Relaxed point defects in Bi24V2O41 (P222)

Each is one defect in a periodic cell, named by the atoms that it adds and removes. Nearby atoms may have rearranged, and its site needn't be the most stable one. Unless it was free, the lattice is the bulk crystal's, which may come from another functional.

As in place of one V atom (AsBi24O41V), loosely relaxed in r2SCAN:
67
Lattice="0 -10.2655 0 -10.2714 0 0 0 0 -10.322" pbc="T T T"
O -7.596 -6.473 -10.3
O -2.676 -3.794 -10.294
Bi -3.452 -8.56 -10.137
Bi -6.818 -1.704 -10.134
O -9.286 -9.274 -9.304
O -0.981 -0.988 -9.302
O -5.107 -7.702 -8.969
O -5.167 -2.565 -8.965
Bi -6.965 -5.328 -8.58
Bi -3.305 -4.941 -8.574
Bi -0.296 -6.984 -8.499
Bi -9.975 -3.281 -8.499
O -2.101 -8.205 -8.215
O -8.171 -2.059 -8.216
O -1.361 -5.205 -7.805
O -8.908 -5.061 -7.808
O -6.511 -10.196 -7.649
O -3.763 -0.071 -7.648
O -7.194 -7.182 -7.24
O -3.078 -3.085 -7.237
Bi -1.809 -9.989 -6.983
Bi -5.389 -8.435 -7.004
Bi -4.883 -1.837 -7
Bi -8.466 -0.276 -6.985
O -10.206 -7.656 -6.532
O -0.062 -2.607 -6.532
O -4.148 -6.145 -6.132
O -6.113 -4.12 -6.141
Bi -8.44 -6.937 -5.45
Bi -1.827 -3.33 -5.447
O -2.525 -8.892 -5.222
As -5.132 -5.13 -5.164
O -7.747 -1.372 -5.226
O -7.74 -8.891 -5.101
O -2.526 -1.374 -5.101
Bi -1.824 -6.938 -4.875
Bi -8.445 -3.326 -4.875
O -6.138 -6.117 -4.19
O -4.13 -4.135 -4.194
O -0.064 -7.657 -3.787
O -10.206 -2.607 -3.789
Bi -8.46 -9.986 -3.345
Bi -4.88 -8.43 -3.326
Bi -5.386 -1.83 -3.318
Bi -1.809 -0.276 -3.344
O -3.074 -7.184 -3.083
O -7.195 -3.077 -3.083
O -3.765 -10.192 -2.686
O -6.505 -0.069 -2.681
O -8.91 -5.2 -2.521
O -1.359 -5.063 -2.517
O -8.166 -8.203 -2.113
O -2.103 -2.06 -2.11
Bi -9.97 -6.981 -1.821
Bi -3.302 -5.33 -1.751
Bi -6.966 -4.933 -1.754
Bi -0.297 -3.281 -1.822
O -5.163 -7.699 -1.36
O -5.104 -2.565 -1.355
O -0.979 -9.274 -1.023
O -9.289 -0.99 -1.027
Bi -6.816 -8.557 -0.19
Bi -3.453 -1.707 -0.183
O -2.677 -6.475 -0.027
O -7.595 -3.79 -0.028
V -10.269 0.001 -0.003
O -5.133 -0.002 -0.007

As in place of one V atom (AsBi24O41V, charge +2), loosely relaxed in r2SCAN:
67
Lattice="0 -10.2655 0 -10.2714 0 0 0 0 -10.322" pbc="T T T"
O -7.625 -6.511 -10.289
O -7.586 -3.779 -10.306
O -4.564 -0.191 -10.272
Bi -3.322 -8.435 -10.226
O -2.594 -3.692 -10.216
Bi -6.85 -1.784 -9.987
O -1.624 -0.866 -9.557
O -9.64 -9.496 -9.095
O -5.081 -7.793 -9.059
O -5.065 -2.596 -8.97
Bi -0.267 -7.044 -8.514
Bi -6.926 -5.429 -8.527
Bi -3.271 -4.955 -8.507
Bi -9.939 -3.386 -8.428
O -2.147 -8.181 -8.239
O -8.112 -2.144 -8.155
O -1.306 -5.236 -7.813
O -8.885 -5.132 -7.789
O -6.498 -0.009 -7.726
O -3.818 -0.079 -7.477
O -7.224 -7.274 -7.306
O -3.031 -3.117 -7.199
Bi -5.351 -8.53 -7.091
Bi -1.816 -10.003 -7.034
Bi -4.848 -1.911 -6.945
Bi -8.425 -0.323 -6.931
O -10.215 -7.684 -6.534
O -0.009 -2.641 -6.487
O -4.12 -6.137 -6.161
O -6.14 -4.186 -6.182
Bi -8.429 -6.957 -5.49
Bi -1.795 -3.328 -5.38
O -2.457 -8.908 -5.244
As -5.115 -5.13 -5.187
O -7.732 -8.911 -5.089
O -7.697 -1.369 -5.142
O -2.505 -1.379 -5.095
Bi -1.792 -6.935 -4.961
Bi -8.457 -3.308 -4.791
O -6.088 -6.1 -4.16
O -4.128 -4.093 -4.242
O -0.04 -7.601 -3.824
O -10.226 -2.53 -3.731
Bi -4.911 -8.37 -3.42
Bi -1.837 -0.196 -3.407
Bi -8.462 -9.953 -3.333
Bi -5.411 -1.746 -3.307
O -3.084 -7.149 -3.138
O -7.208 -3.012 -3
O -3.804 -10.144 -2.795
O -1.383 -4.985 -2.604
O -6.516 -0.003 -2.586
O -8.923 -5.086 -2.505
O -8.183 -8.129 -2.118
O -2.13 -1.937 -1.976
Bi -10.011 -6.898 -1.866
Bi -3.322 -5.332 -1.88
Bi -6.957 -4.855 -1.77
Bi -0.273 -3.27 -1.784
O -5.184 -7.697 -1.422
O -5.07 -2.595 -1.378
O -0.872 -9.134 -1.091
O -9.465 -1.089 -0.862
Bi -6.863 -8.468 -0.317
Bi -3.42 -1.83 -0.226
O -2.607 -6.314 -0.074
V -0.237 -0.034 -0.007

As in place of one V atom (AsBi24O41V, charge -2), loosely relaxed in r2SCAN:
67
Lattice="0 -10.2655 0 -10.2714 0 0 0 0 -10.322" pbc="T T T"
Bi -7.023 -8.476 -10.287
O -7.596 -3.723 -10.277
Bi -6.734 -1.628 -10.213
O -7.599 -6.415 -10.115
Bi -3.549 -8.606 -10.035
O -0.891 -0.994 -9.287
O -5.212 -2.541 -8.978
O -5.213 -7.654 -8.804
O -8.666 -8.825 -8.654
Bi -3.075 -5.021 -8.691
Bi -9.842 -3.202 -8.573
Bi -10.187 -7.088 -8.429
Bi -6.8 -5.217 -8.433
O -1.739 -8.279 -8.28
O -8.145 -1.849 -8.27
O -1.176 -5.152 -7.864
O -3.631 -0.039 -7.77
O -8.715 -4.872 -7.681
O -6.36 -10.141 -7.452
O -3.007 -3.091 -7.422
Bi -1.654 -10.089 -7.087
Bi -4.752 -1.773 -7.045
Bi -8.409 -0.071 -7.043
O -6.994 -6.92 -6.918
Bi -5.312 -8.331 -6.823
O -0.019 -2.566 -6.594
O -10.041 -7.499 -6.367
O -4.09 -6.125 -6.175
O -6.071 -4.069 -6.122
Bi -1.796 -3.389 -5.604
O -2.42 -8.944 -5.349
O -2.58 -1.462 -5.282
Bi -8.326 -6.812 -5.215
V -5.067 -5.109 -5.169
O -7.7 -1.325 -5.06
O -7.611 -8.759 -4.925
Bi -1.79 -7.012 -4.888
Bi -8.491 -3.243 -4.939
O -4.024 -4.119 -4.251
O -6.039 -6.074 -4.098
O -0.039 -2.675 -3.884
O -0.122 -7.746 -3.668
Bi -5.58 -1.828 -3.382
Bi -1.964 -0.36 -3.429
Bi -8.572 -9.953 -3.314
Bi -5.059 -8.402 -3.196
O -3.149 -7.288 -3.159
O -4 -0.042 -3.052
O -7.356 -3.149 -3.009
O -1.358 -5.2 -2.615
O -6.671 -0.162 -2.537
O -8.95 -5.279 -2.388
O -2.302 -2.243 -2.315
O -8.286 -8.226 -1.933
Bi -0.417 -3.243 -1.876
Bi -3.305 -5.435 -1.82
Bi -10.113 -6.936 -1.744
Bi -7.005 -4.887 -1.659
O -5.186 -2.577 -1.397
O -9.835 -0.985 -1.392
O -5.136 -7.678 -1.222
O -1.958 -9.945 -1.084
Bi -3.404 -1.75 -0.285
As -0.358 -10.142 -0.24
O -2.564 -6.563 -0.164
O -2.543 -3.889 -0.113
O -5.009 -0.082 -0.069

As in place of one V atom (AsBi24O41V, charge -1, atomic moments summing to 0.9 μB), loosely relaxed in r2SCAN:
67
Lattice="0 -10.2655 0 -10.2714 0 0 0 0 -10.322" pbc="T T T"
Bi -7.042 -8.462 -10.299
O -7.604 -3.691 -10.299
Bi -3.529 -8.57 -10.069
O -7.585 -6.4 -10.128
Bi -6.757 -1.681 -10.146
O -0.908 -1.026 -9.293
O -5.203 -2.533 -8.946
O -5.131 -7.66 -8.809
O -8.663 -8.812 -8.682
Bi -3.117 -4.996 -8.624
Bi -9.884 -3.222 -8.561
Bi -10.226 -7.089 -8.468
O -1.802 -8.33 -8.366
Bi -6.816 -5.234 -8.418
O -8.168 -1.867 -8.289
O -1.205 -5.184 -7.841
O -8.749 -4.922 -7.703
O -3.646 -0.052 -7.741
O -6.357 -10.155 -7.501
O -3.012 -3.097 -7.385
Bi -1.665 -10.103 -7.088
Bi -8.403 -0.062 -7.056
O -6.983 -6.953 -6.964
Bi -4.761 -1.774 -7.002
Bi -5.289 -8.359 -6.834
O -0.025 -2.578 -6.585
O -10.078 -7.546 -6.419
O -4.101 -6.132 -6.165
O -6.078 -4.07 -6.11
Bi -1.782 -3.382 -5.558
O -2.418 -8.942 -5.357
Bi -8.35 -6.833 -5.275
O -2.555 -1.447 -5.258
V -5.083 -5.118 -5.157
O -7.687 -1.316 -5.077
O -7.626 -8.771 -4.961
Bi -1.792 -7.007 -4.906
Bi -8.468 -3.236 -4.934
O -4.043 -4.145 -4.209
O -6.078 -6.078 -4.105
O -0.029 -2.667 -3.882
O -0.097 -7.725 -3.703
Bi -5.559 -1.816 -3.354
Bi -1.959 -0.332 -3.423
Bi -8.555 -9.955 -3.32
Bi -5.059 -8.399 -3.206
O -3.138 -7.282 -3.169
O -3.991 -0.026 -3.052
O -7.349 -3.125 -3.002
O -1.359 -5.184 -2.598
O -6.648 -0.135 -2.536
O -8.942 -5.266 -2.404
O -2.283 -2.216 -2.279
O -8.278 -8.225 -1.927
Bi -0.387 -3.232 -1.875
Bi -10.101 -6.928 -1.772
Bi -3.315 -5.439 -1.841
Bi -7 -4.876 -1.681
O -5.17 -2.542 -1.36
O -9.861 -0.95 -1.394
O -5.102 -7.668 -1.228
O -1.982 -9.89 -1.027
Bi -3.349 -1.79 -0.268
As -0.357 -10.131 -0.204
O -2.589 -6.61 -0.159
O -4.911 -10.261 -0.079
O -2.554 -3.929 -0.086

As in place of one V atom (AsBi24O41V, charge +1, atomic moments summing to 0.9 μB), loosely relaxed in r2SCAN:
67
Lattice="0 -10.2655 0 -10.2714 0 0 0 0 -10.322" pbc="T T T"
O -7.605 -6.509 -10.288
O -2.659 -3.77 -10.26
Bi -3.377 -8.489 -10.173
Bi -6.887 -1.78 -10.05
O -1.165 -0.894 -9.398
O -9.342 -9.329 -9.272
O -5.082 -7.731 -9.008
O -5.176 -2.603 -8.943
Bi -0.261 -7.017 -8.511
Bi -6.948 -5.381 -8.54
Bi -3.288 -4.952 -8.538
Bi -9.992 -3.346 -8.457
O -2.089 -8.217 -8.241
O -8.196 -2.079 -8.201
O -1.337 -5.23 -7.804
O -8.901 -5.094 -7.793
O -6.509 -10.24 -7.681
O -3.786 -0.098 -7.607
O -7.201 -7.233 -7.272
O -3.061 -3.099 -7.227
Bi -5.367 -8.489 -7.052
Bi -1.815 -10.017 -7.005
Bi -4.878 -1.882 -6.971
Bi -8.46 -0.279 -6.965
O -10.191 -7.677 -6.537
O -0.057 -2.639 -6.5
O -6.147 -4.18 -6.186
O -4.12 -6.163 -6.129
Bi -8.43 -6.946 -5.463
Bi -1.841 -3.329 -5.401
O -2.511 -8.901 -5.235
V -5.127 -5.134 -5.169
O -7.741 -1.363 -5.194
O -7.726 -8.897 -5.093
O -2.54 -1.375 -5.093
Bi -1.809 -6.945 -4.925
Bi -8.476 -3.306 -4.832
O -4.133 -4.073 -4.229
O -6.105 -6.114 -4.13
O -0.041 -7.623 -3.809
O -10.229 -2.56 -3.755
Bi -4.868 -8.396 -3.372
Bi -1.814 -0.249 -3.358
Bi -8.458 -9.976 -3.34
Bi -5.398 -1.785 -3.286
O -3.056 -7.165 -3.102
O -7.224 -3.026 -3.038
O -3.774 -10.163 -2.715
O -6.508 -0.023 -2.629
O -8.912 -5.152 -2.533
O -1.37 -5.014 -2.548
O -8.189 -8.184 -2.083
O -2.105 -1.997 -2.033
Bi -10 -6.936 -1.842
Bi -3.31 -5.322 -1.811
Bi -6.964 -4.874 -1.78
Bi -0.295 -3.256 -1.789
O -5.151 -7.695 -1.387
O -5.111 -2.599 -1.354
O -0.91 -9.212 -1.072
O -9.333 -1.018 -0.962
Bi -6.842 -8.492 -0.273
Bi -3.461 -1.771 -0.181
O -2.658 -6.419 -0.058
As -0.047 -10.251 -0.016
O -7.634 -3.8 -0.007
O -4.989 -0.08 -0.001
